Relaxed crystal structures

CaNbB4 (P6/mmm), relaxed in r2SCAN:
{"group": "P6/mmm", "cell": {"a": 3.109, "c": 7.486}, "sites": [["Ca", "1a", 0, 0, 0], ["Nb", "1b", 0, 0, 0.5], ["B", "4h", "1/3", "2/3", 0.2758]]}

Ca3Nb3B12F (P-62m), no spin, relaxed in r2SCAN:
{"group": "P-62m", "cell": {"a": 5.439, "c": 7.804}, "sites": [["Ca", "3f", 0.3683, 0, 0], ["Nb", "3g", 0.3402, 0, 0.5], ["B", "2e", 0, 0, 0.304], ["B", "4h", "1/3", "2/3", 0.2801], ["B", "6i", 0.6661, 0, 0.2884], ["F", "1a", 0, 0, 0]]}

CaNbB4 (P6/mmm), relaxed in PBEsol:
{"group": "P6/mmm", "cell": {"a": 3.096, "c": 7.411}, "sites": [["Ca", "1a", 0, 0, 0], ["Nb", "1b", 0, 0, 0.5], ["B", "4h", "1/3", "2/3", 0.2763]]}
